Relaxed point defects in Sr3GeS4 (Pmn21)

Each is one defect in a periodic cell, named by the atoms that it adds and removes. Nearby atoms may have rearranged, and its site needn't be the most stable one. Unless it was free, the lattice is the bulk crystal's, which may come from another functional.

Sr in place of one S atom (Ge8S31Sr25, charge +4), relaxed in r2SCAN+rVV10:
64
Lattice="0 0 -11.9312 11.8457 0 -5.9656 0 -11.9251 -5.9656" pbc="T T T"
Sr 8.86 -10.513 -20.952
Ge 11.541 -7.028 -20.319
Ge 6.214 -10.471 -18.055
S 8.777 -10.411 -17.967
S 2.458 -10.257 -17.959
S 6.028 -6.911 -17.963
S 8.784 -4.459 -17.95
S 11.778 -7.459 -17.889
Sr 8.812 -7.437 -17.905
Sr 11.82 -4.561 -17.862
S 2.796 -7.536 -15.152
Ge 11.774 -7.27 -15.234
S 0.064 -11.017 -14.964
Sr 3.106 -10.509 -15.024
Sr 5.869 -7.382 -14.983
S 8.949 -7.396 -14.973
Sr 2.928 -4.491 -15.005
Sr 8.912 -10.362 -14.928
S 11.815 -4.987 -14.921
Sr 8.812 -4.416 -14.913
S 8.845 -1.487 -14.873
Sr 5.887 -1.409 -14.848
S 5.831 -4.419 -14.536
S 5.966 -10.334 -14.434
Ge 5.658 -4.539 -12.158
Sr 0.02 -10.458 -12.149
Ge 5.654 -10.491 -12.071
Sr 2.961 -7.459 -12.076
Sr 8.592 -7.358 -12.053
S 3.107 -10.446 -12.037
S 5.8 -6.94 -11.985
S 3 -4.495 -12.016
Sr 11.817 -4.26 -12.014
S 9.528 -10.128 -11.925
S 8.958 -4.482 -11.945
Sr 3.033 -1.527 -11.904
Sr 8.821 -1.484 -11.909
S 5.918 -0.911 -11.866
S 0.037 -1.878 -11.225
S 0.045 -10.656 -9.355
S 2.894 -7.431 -9.091
Sr 3 -10.374 -9.016
Sr 5.929 -7.356 -9.02
S 9.134 -7.417 -9.011
Sr 2.98 -4.484 -8.981
Sr 8.843 -4.355 -8.998
S 2.923 -1.514 -8.956
S 11.771 -4.817 -8.888
Ge 0.197 -1.481 -8.939
Sr 5.968 -1.395 -8.881
S 8.962 -1.385 -8.872
S 5.95 -4.397 -8.565
S 5.959 -10.316 -8.495
Sr 0.014 -11.509 -6.724
Sr 3.283 -7.399 -6.153
Ge 6.138 -4.514 -6.182
S 2.825 -4.522 -6.014
Sr 3.039 -1.538 -5.966
Sr 8.83 -1.485 -5.873
S 5.922 -0.938 -5.903
S 0.023 -1.424 -5.667
Sr 0.193 -8.823 -4.712
Ge 0.097 -1.178 -3.382
S 2.832 -1.433 -2.978

Sr in place of one S atom (Ge8S31Sr25, charge -2), relaxed in r2SCAN+rVV10:
64
Lattice="0 0 -11.9312 11.8457 0 -5.9656 0 -11.9251 -5.9656" pbc="T T T"
Sr 8.884 -10.513 -21.058
Ge 6.111 -10.6 -18.218
Ge 11.783 -7.363 -18.155
S 8.756 -10.516 -18.076
Sr 8.785 -7.478 -18.057
S 5.92 -6.967 -18.061
S 8.771 -4.432 -18.086
S 2.909 -10.378 -18.021
Sr 11.818 -10.45 -17.919
S 8.59 -7.586 -15.154
Sr 2.963 -10.423 -15.057
S 2.943 -7.482 -15.128
Sr 5.809 -7.435 -15.059
Sr 8.949 -4.576 -15.078
Sr 2.928 -4.48 -15.088
S 8.854 -1.547 -15.073
S 11.815 -11.113 -14.969
S 0.021 -10.644 -15.034
Sr 8.887 -10.46 -15.049
Sr 0.018 -7.612 -15.008
Sr 5.911 -1.485 -15.041
S 5.896 -4.462 -14.681
S 5.873 -10.459 -14.621
Ge 11.329 -6.794 -14.302
Ge 5.78 -4.619 -12.289
Ge 5.73 -10.605 -12.235
Sr 8.84 -7.424 -12.229
Sr 0.012 -4.359 -12.204
S 3.077 -10.469 -12.063
S 8.94 -10.406 -12.092
S 5.907 -7.016 -12.102
S 8.925 -4.495 -12.108
S 3.123 -4.405 -12.102
Sr 8.887 -1.561 -12.097
Sr 2.981 -1.412 -12.109
S 5.937 -1.075 -12.055
Sr 2.949 -7.431 -11.96
S 0.045 -1.442 -11.639
S 0.262 -8.095 -10.038
Ge 0.21 -1.39 -9.274
S 8.934 -7.525 -9.234
S 0.108 -4.386 -9.166
Sr 2.866 -10.31 -9.058
Sr 6.062 -7.431 -9.107
Sr 3.009 -4.519 -9.083
Sr 8.948 -4.496 -9.145
S 2.885 -1.474 -9.118
Sr 5.93 -1.478 -9.076
S 8.873 -1.522 -9.101
S 3.311 -7.403 -9.042
S 5.943 -10.448 -8.666
S 5.998 -4.431 -8.707
Ge 6.066 -4.583 -6.312
Sr 3.016 -7.407 -6.194
Sr 0.012 -4.437 -6.162
Sr -0.001 -10.485 -6.122
S 2.96 -4.451 -6.118
Sr 2.946 -1.51 -6.081
Sr 8.88 -1.456 -6.103
S 5.893 -1.08 -6.102
S 0.001 -1.522 -5.68
Ge 0.022 -1.512 -3.255
S 0.019 -4.728 -3.239
S 2.937 -1.47 -3.136

Sr in place of one S atom (Ge8S31Sr25, charge -4), loosely relaxed in r2SCAN+rVV10:
64
Lattice="0 0 -11.9312 11.8457 0 -5.9656 0 -11.9251 -5.9656" pbc="T T T"
Sr 8.868 -10.381 -20.91
Ge 5.171 -10.884 -18.491
S 8.953 -10.45 -17.97
S 2.712 -10.275 -18.027
Sr 9.114 -7.507 -18.003
S 6.145 -6.971 -18.02
S 8.865 -4.454 -17.982
S 3.119 -7.416 -15.208
S 0.016 -10.82 -15.132
Sr 8.911 -10.431 -15.047
Sr 2.954 -10.325 -15.021
Sr 5.987 -7.427 -15.002
Sr 2.928 -4.495 -14.988
Sr 8.865 -4.394 -14.986
S 8.82 -1.439 -14.993
S 8.978 -7.383 -14.931
S 11.785 -4.863 -14.866
Sr 5.823 -1.345 -14.859
S 5.916 -10.424 -14.621
S 5.918 -4.411 -14.603
Ge 11.552 -7.211 -14.313
Ge 0.112 -7.583 -13.083
Ge 5.78 -10.577 -12.182
Sr 11.749 -10.582 -12.151
Ge 5.993 -4.473 -12.187
S 3.119 -10.482 -12.055
Sr 8.698 -7.443 -12.051
S 5.861 -7.316 -12.082
Sr 3.045 -1.414 -12.092
Sr 0.053 -10.409 -12.033
S 8.884 -10.41 -12.032
Sr 2.931 -7.455 -12.013
Sr 0.041 -4.729 -12.046
S 3.006 -4.427 -12.004
S 8.816 -4.446 -12.035
Sr 11.819 -4.316 -12.027
Sr 8.864 -1.441 -11.989
S 5.989 -1.915 -11.923
S 0.021 -1.582 -11.715
S 0.105 -7.75 -10.829
Ge 0.119 -1.286 -9.34
S 8.869 -7.411 -9.192
S 0.011 -10.869 -9.075
Sr 2.925 -10.383 -9.062
Sr 5.969 -7.392 -9.092
S 2.888 -1.426 -9.099
S 3.088 -7.406 -9.002
Sr 2.949 -4.492 -9.041
Sr 8.941 -4.442 -9.036
S 8.851 -1.467 -8.999
Sr 5.92 -1.436 -9.022
S 5.895 -10.305 -8.855
S 5.966 -4.409 -8.625
Sr 3.246 -7.399 -6.151
Ge 6.157 -4.601 -6.232
S 2.934 -4.457 -6.074
Sr 2.975 -1.508 -6.088
Sr 8.847 -1.459 -6.028
S 5.887 -1.127 -6.027
S 0.026 -1.43 -5.72
Sr 0.05 -7.402 -3.765
Ge 0.133 -1.421 -3.3
S 0.006 -4.447 -3.188
S 2.805 -1.493 -3.151

Sr in place of one S atom (Ge8S31Sr25, charge +3, atomic moments summing to 0.4 μB), relaxed in r2SCAN+rVV10:
64
Lattice="0 0 -11.9312 11.8457 0 -5.9656 0 -11.9251 -5.9656" pbc="T T T"
Sr 8.866 -10.481 -20.967
Ge 11.67 -6.99 -20.625
S 11.828 -7.495 -18.379
Ge 6.197 -10.476 -18.073
S 8.764 -10.406 -17.97
S 2.457 -10.301 -17.988
Sr 8.914 -7.427 -17.947
S 6.085 -6.937 -17.925
S 8.802 -4.461 -17.924
Sr 11.833 -4.663 -17.833
S 2.881 -7.494 -15.121
S 0.055 -10.963 -15.045
Sr 3.058 -10.453 -15.047
Sr 5.882 -7.36 -14.951
Sr 2.936 -4.483 -14.982
Sr 8.894 -10.39 -14.947
S 9.012 -7.384 -14.925
S 11.777 -5.001 -14.856
Sr 8.829 -4.368 -14.89
S 8.8 -1.455 -14.874
Sr 5.866 -1.395 -14.854
S 5.944 -10.331 -14.463
S 5.848 -4.4 -14.515
Ge 11.439 -7.225 -14.293
Sr 11.83 -11.584 -12.732
Sr 0.021 -10.464 -12.191
S 3.098 -10.454 -12.051
Ge 5.644 -10.493 -12.092
Ge 5.7 -4.548 -12.132
S 9.436 -10.229 -11.973
Sr 2.958 -7.453 -12.019
Sr 8.632 -7.35 -11.997
S 5.828 -6.947 -11.984
S 3.016 -4.488 -11.986
Sr 11.805 -4.381 -11.955
S 8.905 -4.451 -11.929
Sr 3.021 -1.529 -11.909
Sr 8.824 -1.486 -11.905
S 5.91 -0.923 -11.873
S 0.039 -1.936 -11.241
S 0.037 -10.64 -9.379
Sr 2.989 -10.327 -9.022
S 3.064 -7.428 -9.049
Sr 5.986 -7.352 -8.998
S 9.082 -7.413 -9.032
Sr 2.963 -4.514 -8.953
Sr 8.855 -4.357 -8.979
S 2.902 -1.492 -8.966
Ge 0.242 -1.441 -8.966
S 11.795 -4.694 -8.866
Sr 5.954 -1.396 -8.889
S 8.927 -1.389 -8.87
S 5.961 -10.334 -8.509
S 5.95 -4.385 -8.53
Ge 6.151 -4.537 -6.152
Sr 3.297 -7.4 -6.137
S 2.853 -4.509 -5.994
Sr 3.025 -1.544 -5.975
Sr 8.813 -1.487 -5.874
S 5.9 -0.945 -5.916
S 0.028 -1.462 -5.694
Sr 0.098 -8.825 -5.004
Ge 0.142 -1.182 -3.421
S 2.807 -1.411 -2.994

Sr in place of one S atom (Ge8S31Sr25, charge +1, atomic moments summing to 0.5 μB), loosely relaxed in r2SCAN+rVV10:
64
Lattice="0 0 -11.9312 11.8457 0 -5.9656 0 -11.9251 -5.9656" pbc="T T T"
Sr 8.886 -10.495 -20.952
Ge 6.192 -10.507 -18.083
S 8.754 -10.388 -17.967
Sr 8.996 -7.379 -18.015
S 6.086 -6.972 -17.965
Sr 11.803 -4.676 -17.985
S 8.729 -4.41 -17.959
S 2.532 -10.349 -17.947
S 2.868 -7.586 -15.127
Sr 3.076 -10.547 -14.995
Sr 5.927 -7.415 -14.986
S 8.923 -7.405 -14.981
Sr 2.92 -4.541 -14.997
S 0.061 -11.02 -14.864
Sr 8.933 -10.336 -14.93
Ge 11.788 -7.441 -14.948
S 11.798 -4.766 -14.921
Sr 8.888 -4.433 -14.939
Sr 5.912 -1.456 -14.863
S 8.855 -1.482 -14.883
S 5.874 -4.449 -14.573
S 5.951 -10.392 -14.451
Ge 5.84 -4.606 -12.186
Ge 5.668 -10.54 -12.08
Sr 2.922 -7.458 -12.051
S 3.129 -10.478 -12.021
Sr 0.021 -10.397 -12.035
Sr 8.769 -7.333 -12.016
S 5.868 -7.002 -12.012
S 2.977 -4.531 -12.026
S 8.779 -4.4 -11.973
S 9.492 -10.22 -11.916
Sr 11.757 -4.405 -11.943
Sr 3.016 -1.595 -11.91
Sr 8.886 -1.447 -11.895
S 5.937 -0.968 -11.885
S 0.019 -7.491 -11.342
S 0.028 -1.889 -11.34
S 0.032 -10.128 -9.243
S 8.752 -7.518 -9.062
Sr 2.967 -10.376 -9.016
S 2.981 -7.463 -9.042
Sr 5.898 -7.386 -9.035
Ge 11.018 -6.605 -8.996
Sr 2.885 -4.526 -9
Sr 8.863 -4.339 -8.996
Ge 0.145 -1.568 -9.012
S 2.931 -1.55 -8.975
Sr 5.963 -1.45 -8.898
S 8.903 -1.361 -8.871
S 5.923 -4.424 -8.576
S 5.945 -10.391 -8.519
Sr 0.02 -11.483 -6.861
Ge 6.129 -4.566 -6.19
Sr 3.293 -7.42 -6.131
S 2.831 -4.549 -6.01
Sr 2.998 -1.585 -5.995
Sr 8.861 -1.441 -5.895
S 5.906 -1 -5.918
S 0.054 -1.431 -5.586
Sr 0.269 -8.844 -4.654
Ge 0.246 -1.571 -3.261
S 0.03 -3.863 -2.998
S 2.889 -1.475 -3.001

Sr in place of one S atom (Ge8S31Sr25, charge -1, atomic moments summing to 0.3 μB), relaxed in r2SCAN+rVV10:
64
Lattice="0 0 -11.9312 11.8457 0 -5.9656 0 -11.9251 -5.9656" pbc="T T T"
Sr 8.856 -10.453 -21.036
Ge 11.842 -7.387 -18.378
Ge 6.064 -10.577 -18.201
Sr 11.837 -4.392 -18.222
Sr 8.873 -7.455 -18.071
S 8.762 -4.403 -18.093
S 8.757 -10.476 -18.045
Sr 11.819 -10.518 -17.966
S 2.931 -10.396 -18.017
S 5.996 -6.961 -18.024
Sr 0.05 -7.612 -15.184
S 3.038 -7.487 -15.096
S 8.86 -7.388 -15.079
S 11.775 -4.84 -15.144
Sr 2.913 -4.498 -15.076
Sr 8.825 -4.391 -15.092
S 8.824 -1.464 -15.062
S 0.04 -10.75 -15.032
Sr 8.94 -10.452 -15.042
Sr 3.018 -10.422 -15.048
Sr 5.914 -7.399 -15.027
Sr 5.869 -1.436 -15.029
S 11.833 -11.107 -14.949
S 5.865 -4.431 -14.655
S 5.939 -10.407 -14.613
Ge 11.33 -7.065 -14.474
Ge 5.756 -4.594 -12.258
Ge 5.723 -10.581 -12.216
S 3.108 -10.488 -12.068
S 8.979 -10.365 -12.085
Sr 8.818 -7.427 -12.113
S 5.905 -6.994 -12.079
S 8.935 -4.494 -12.14
S 3.106 -4.413 -12.071
Sr 11.844 -4.441 -12.123
Sr 8.872 -1.53 -12.072
Sr 2.971 -1.428 -12.089
Sr 2.95 -7.449 -11.96
S 5.923 -1.05 -12.045
S 0.029 -1.48 -11.608
S 0.271 -8.23 -10.327
S 8.898 -7.486 -9.191
S 11.843 -4.721 -9.221
Sr 8.92 -4.468 -9.158
Ge 0.164 -1.266 -9.248
Sr 2.864 -10.326 -9.065
Sr 5.999 -7.405 -9.074
Sr 2.958 -4.521 -9.069
S 2.859 -1.479 -9.1
Sr 5.918 -1.452 -9.064
S 8.852 -1.497 -9.094
S 3.192 -7.397 -8.978
S 5.917 -10.414 -8.652
S 5.959 -4.417 -8.696
Ge 6.096 -4.568 -6.306
Sr 0.027 -10.512 -6.112
Sr 3.102 -7.433 -6.118
S 2.914 -4.482 -6.121
Sr 2.955 -1.532 -6.074
Sr 8.876 -1.409 -6.112
S 5.892 -1.054 -6.093
S 0.003 -1.547 -5.651
Ge 0.057 -1.522 -3.229
S 2.899 -1.48 -3.126

Ge in place of one S atom (Ge9S31Sr24, charge -2), loosely relaxed in r2SCAN+rVV10:
64
Lattice="0 0 -11.9312 11.8457 0 -5.9656 0 -11.9251 -5.9656" pbc="T T T"
Ge 11.836 -8.051 -21.189
Sr 8.785 -10.455 -20.883
Ge 11.843 -10.49 -20.828
Ge 5.791 -10.604 -18.09
Sr 8.905 -7.48 -17.952
S 3.067 -10.449 -17.928
S 8.829 -10.433 -17.907
S 5.935 -7.034 -17.926
S 8.835 -4.495 -17.934
Sr 11.842 -4.5 -17.907
Sr 11.839 -10.458 -17.765
S 11.843 -7.443 -17.512
Ge 11.824 -7.3 -15.109
Sr 8.942 -10.454 -14.956
S 3.047 -7.479 -14.967
S 8.785 -1.51 -14.96
S 11.843 -10.62 -14.883
Sr 3.053 -10.446 -14.908
S 8.923 -7.451 -14.946
Sr 5.96 -7.444 -14.933
S 11.843 -4.845 -14.907
Sr 2.919 -4.509 -14.943
Sr 8.904 -4.462 -14.933
Sr 5.866 -1.48 -14.933
S 6.006 -10.437 -14.517
S 5.909 -4.476 -14.519
Ge 6.062 -10.603 -12.123
Ge 5.857 -4.645 -12.135
S 8.778 -10.447 -11.982
Sr 2.936 -7.48 -11.987
S 5.909 -7.033 -11.961
S 3.012 -4.492 -11.956
S 8.864 -4.469 -11.971
Sr 2.947 -1.492 -11.956
Sr 8.904 -1.469 -11.98
S 5.905 -1.078 -11.959
S 3.004 -10.434 -11.919
Sr 8.89 -7.444 -11.946
Sr 11.841 -4.5 -11.883
S 0.001 -1.512 -11.691
Ge 0.002 -0.996 -9.283
Sr 2.895 -10.447 -8.975
S 8.798 -7.481 -8.994
S 2.927 -7.447 -8.989
Sr 5.88 -7.446 -8.969
Sr 2.934 -4.466 -8.96
Sr 8.921 -4.503 -8.986
S 3.044 -1.505 -9.001
Sr 5.968 -1.482 -8.967
S 8.914 -1.526 -8.98
S 5.837 -10.437 -8.556
S 5.931 -4.478 -8.558
Ge 5.965 -4.645 -6.176
Sr -0.001 -10.47 -6.013
Sr 2.952 -7.452 -5.986
S 2.983 -4.474 -5.991
Sr 2.938 -1.469 -6.019
Sr 8.894 -1.497 -5.989
S 5.939 -1.077 -5.993
S -0.001 -7.508 -5.7
S 0.003 -1.536 -5.581
Ge 0.014 -1.586 -3.161
S 0.001 -4.22 -2.964
S 2.909 -1.526 -3.024

Ge in place of one S atom (Ge9S31Sr24, charge -1, atomic moments summing to 0.5 μB), relaxed in r2SCAN+rVV10:
64
Lattice="0 0 -11.9312 11.8457 0 -5.9656 0 -11.9251 -5.9656" pbc="T T T"
Sr 8.725 -10.455 -20.857
Ge 11.822 -10.488 -20.896
Ge 5.806 -10.604 -18.092
S 3.031 -10.454 -17.971
S 8.79 -10.439 -17.898
Sr 8.883 -7.468 -17.94
S 5.92 -7.023 -17.917
S 8.834 -4.488 -17.928
Sr 11.832 -4.5 -17.891
Sr 11.772 -10.457 -17.758
S 11.828 -7.451 -17.512
Ge 0.302 -7.901 -15.147
Ge 11.797 -7.318 -15.112
Sr 3.102 -10.455 -14.987
S 2.973 -7.498 -15.005
Sr 2.923 -4.49 -14.962
Sr 8.931 -10.455 -14.938
S 11.83 -10.481 -14.906
S 8.924 -7.456 -14.93
Sr 5.969 -7.444 -14.936
S 11.836 -4.821 -14.914
Sr 8.893 -4.461 -14.928
Sr 5.87 -1.494 -14.931
S 8.77 -1.511 -14.929
S 6.004 -10.437 -14.508
S 5.894 -4.495 -14.525
Ge 6.071 -10.611 -12.119
Ge 5.874 -4.661 -12.14
S 2.899 -10.444 -12.017
Sr 2.932 -7.482 -11.978
S 5.903 -7.051 -11.972
S 2.991 -4.496 -11.976
S 8.856 -4.481 -11.962
Sr 2.961 -1.502 -12.014
Sr 8.877 -1.484 -11.968
S 8.799 -10.454 -11.95
Sr 8.896 -7.448 -11.917
Sr 11.834 -4.497 -11.908
S 5.891 -1.075 -11.945
S 0.044 -1.487 -11.549
S 11.835 -1.534 -11.534
Ge 0.329 -1.127 -9.179
Sr 2.888 -10.441 -9.03
S 2.921 -7.456 -9.02
S 8.788 -7.483 -8.968
Sr 5.879 -7.439 -8.97
Sr 2.925 -4.498 -8.981
Sr 8.899 -4.51 -8.974
S 2.969 -1.495 -9.035
Sr 5.966 -1.489 -8.964
S 8.904 -1.528 -8.958
S 11.844 -4.179 -8.941
S 5.812 -10.442 -8.553
S 5.908 -4.465 -8.556
Ge 5.951 -4.633 -6.17
Sr 0.023 -10.468 -6.079
Sr 2.967 -7.453 -6.054
S 2.971 -4.473 -6.01
Sr 2.935 -1.478 -6.014
S 5.929 -1.074 -5.998
Sr 8.899 -1.503 -5.948
S 0.044 -7.525 -5.581
Ge 0.009 -1.645 -3.164
S 2.891 -1.522 -3.053

Ge in place of one S atom (Ge9S31Sr24, charge -3, atomic moments summing to 0.4 μB), loosely relaxed in r2SCAN+rVV10:
64
Lattice="0 0 -11.9312 11.8457 0 -5.9656 0 -11.9251 -5.9656" pbc="T T T"
Ge 11.839 -10.504 -20.876
Sr 8.815 -10.45 -20.895
Ge 5.786 -10.609 -18.094
Sr 8.912 -7.478 -17.975
S 3.073 -10.448 -17.932
S 8.838 -10.438 -17.912
S 5.936 -7.041 -17.914
S 8.832 -4.493 -17.93
Sr 11.842 -4.492 -17.9
Sr 11.84 -10.463 -17.797
S 11.842 -1.508 -17.745
S 11.843 -7.445 -17.523
Ge 0.019 -8.129 -15.258
Ge 11.835 -0.945 -15.296
Ge 11.831 -7.305 -15.104
Sr 8.947 -10.454 -14.955
S 11.841 -10.546 -14.905
Sr 3.021 -10.444 -14.919
S 8.952 -7.45 -14.943
S 3.188 -7.439 -14.943
Sr 6.02 -7.446 -14.921
S 11.844 -4.828 -14.911
Sr 2.925 -4.518 -14.939
Sr 8.897 -4.456 -14.921
Sr 5.807 -1.483 -14.92
S 8.637 -1.55 -14.94
S 6.004 -10.44 -14.522
S 5.902 -4.481 -14.5
Ge 6.066 -10.606 -12.13
Ge 5.831 -4.652 -12.123
Sr 11.843 -10.457 -11.993
S 8.772 -10.447 -11.987
Sr 2.928 -7.476 -12.005
S 5.903 -7.037 -11.951
S 3.016 -4.489 -11.95
S 8.875 -4.473 -11.963
Sr 8.91 -1.478 -12
S 5.904 -1.077 -11.952
S 2.999 -10.435 -11.923
Sr 8.904 -7.449 -11.906
Sr 11.843 -4.503 -11.895
Sr 2.934 -1.483 -11.903
Sr 2.887 -10.444 -8.975
S 2.892 -7.443 -8.982
Sr 5.82 -7.444 -8.955
S 8.65 -7.447 -8.978
Sr 8.911 -4.521 -8.986
S 3.202 -1.54 -8.975
Sr 6.032 -1.485 -8.954
S 8.954 -1.532 -8.973
Sr 2.938 -4.451 -8.947
S 11.844 -4.199 -8.932
S 5.836 -10.442 -8.559
S 5.934 -4.479 -8.538
Ge 5.991 -4.654 -6.163
S 2.977 -4.475 -5.982
Sr 2.933 -1.475 -6.037
S 5.937 -1.073 -5.983
Sr 2.937 -7.454 -5.945
Sr 8.903 -1.488 -5.943
S 0.001 -7.494 -5.76
S 0.003 -1.54 -5.591
Ge 0.01 -1.62 -3.157
S 2.878 -1.528 -3.011

Ge in place of one Sr atom (Ge9S32Sr23, charge +2), loosely relaxed in r2SCAN+rVV10:
64
Lattice="0 0 -11.9312 11.8457 0 -5.9656 0 -11.9251 -5.9656" pbc="T T T"
S 11.797 -10.83 -20.951
Sr 8.871 -10.434 -20.901
Ge 5.965 -11.005 -18.476
Sr 8.81 -7.359 -17.888
S 5.873 -6.958 -17.881
Sr 11.798 -4.514 -17.884
S 8.848 -4.436 -17.91
S 8.068 -10.37 -17.821
S 3.905 -10.339 -17.829
S 11.783 -7.513 -17.488
S 11.796 -1.376 -17.53
Ge 0.059 -7.295 -15.082
Ge 11.762 -7.319 -15.08
Sr 5.904 -1.633 -15.065
Ge 11.798 -1.352 -15.118
S 11.79 -10.862 -15.016
Sr 2.967 -10.42 -14.944
S 2.914 -7.465 -14.923
S 8.917 -7.493 -14.911
Sr 5.916 -7.433 -14.898
S 11.815 -4.914 -14.91
Sr 2.926 -4.478 -14.908
Sr 8.876 -4.509 -14.937
S 8.927 -1.48 -14.922
Sr 8.891 -10.443 -14.827
S 5.926 -4.512 -14.478
S 5.895 -10.402 -14.437
Ge 5.634 -10.565 -12.093
Ge 6.042 -4.666 -12.095
S 8.82 -4.504 -11.956
Sr 2.893 -1.491 -11.968
S 5.907 -1.268 -12.049
S 9.398 -10.485 -11.87
Sr 0.105 -10.446 -11.947
S 3.061 -10.431 -11.945
Sr 8.934 -7.48 -11.907
Sr 2.95 -7.375 -11.921
S 5.947 -7.038 -11.919
Sr 11.835 -4.554 -11.905
S 2.899 -4.425 -11.941
Sr 8.866 -1.555 -11.939
Ge 11.718 -10.67 -11.617
S 11.795 -1.468 -11.641
Ge 11.802 -1.299 -9.213
S 2.927 -7.479 -8.957
Sr 2.925 -4.477 -8.972
S 2.896 -1.453 -9.005
Sr 5.892 -1.459 -8.955
S 8.876 -1.473 -8.986
Sr 2.855 -10.425 -8.885
S 8.846 -7.496 -8.927
Sr 5.886 -7.397 -8.927
S 11.823 -4.896 -8.94
Sr 8.856 -4.49 -8.943
S 5.907 -10.541 -8.733
S 5.882 -4.433 -8.523
Ge 5.832 -4.591 -6.137
Sr 2.926 -7.41 -5.975
S 2.968 -4.462 -5.98
Sr 2.928 -1.522 -5.998
Sr 8.866 -1.514 -5.993
S 5.872 -1.009 -6.01
S 0.014 -7.529 -5.498
S 2.917 -1.462 -3.015

Ge in place of one Sr atom (Ge9S32Sr23, charge +3, atomic moments summing to 0.6 μB), loosely relaxed in r2SCAN+rVV10:
64
Lattice="0 0 -11.9312 11.8457 0 -5.9656 0 -11.9251 -5.9656" pbc="T T T"
S 11.798 -10.82 -20.921
Sr 8.879 -10.425 -20.906
Ge 5.964 -10.988 -18.45
Sr 8.797 -7.358 -17.911
S 5.872 -6.965 -17.856
Sr 11.802 -4.502 -17.865
S 8.85 -4.434 -17.911
S 8.072 -10.378 -17.812
S 3.915 -10.331 -17.802
S 11.755 -7.526 -17.525
S 11.786 -1.38 -17.501
Ge 0.259 -7.138 -15.232
Ge 11.661 -7.327 -15.116
Sr 5.907 -1.627 -15.071
Ge 11.742 -1.345 -15.076
S 11.792 -10.915 -14.974
Sr 2.953 -10.473 -14.93
S 2.674 -7.456 -14.925
S 8.94 -7.487 -14.92
Sr 5.912 -7.439 -14.906
S 11.795 -4.943 -14.927
Sr 8.866 -4.49 -14.935
Sr 2.97 -4.407 -14.895
S 8.94 -1.47 -14.915
Sr 8.882 -10.464 -14.811
S 5.925 -4.525 -14.486
S 5.877 -10.385 -14.446
Ge 5.631 -10.558 -12.088
Ge 6.038 -4.668 -12.097
S 5.913 -1.264 -12.058
S 8.819 -4.521 -11.954
Sr 11.823 -4.482 -11.972
Sr 2.9 -1.493 -11.962
Sr 0.102 -10.468 -11.917
S 9.42 -10.485 -11.872
S 3.066 -10.417 -11.941
Sr 8.916 -7.487 -11.895
Sr 2.937 -7.374 -11.867
S 5.936 -7.047 -11.931
S 2.896 -4.43 -11.944
Sr 8.863 -1.57 -11.932
Ge 11.718 -10.761 -11.623
S 11.795 -1.468 -11.629
Ge 11.788 -1.338 -9.208
S 2.972 -7.488 -8.955
Sr 2.934 -4.481 -8.968
S 2.902 -1.467 -9.004
Sr 5.888 -1.461 -8.96
S 8.884 -1.491 -8.987
Sr 2.863 -10.424 -8.876
S 8.901 -7.503 -8.927
Sr 5.919 -7.413 -8.915
Sr 8.829 -4.501 -8.943
S 5.918 -10.547 -8.715
S 5.885 -4.444 -8.512
Ge 5.832 -4.59 -6.132
Sr 2.971 -7.413 -6.041
S 2.951 -4.474 -5.963
Sr 2.943 -1.515 -5.999
Sr 8.849 -1.503 -5.994
S 5.88 -0.999 -6.016
S 0.05 -7.504 -5.516
S 0.008 -4.884 -2.988
S 2.929 -1.449 -3.009
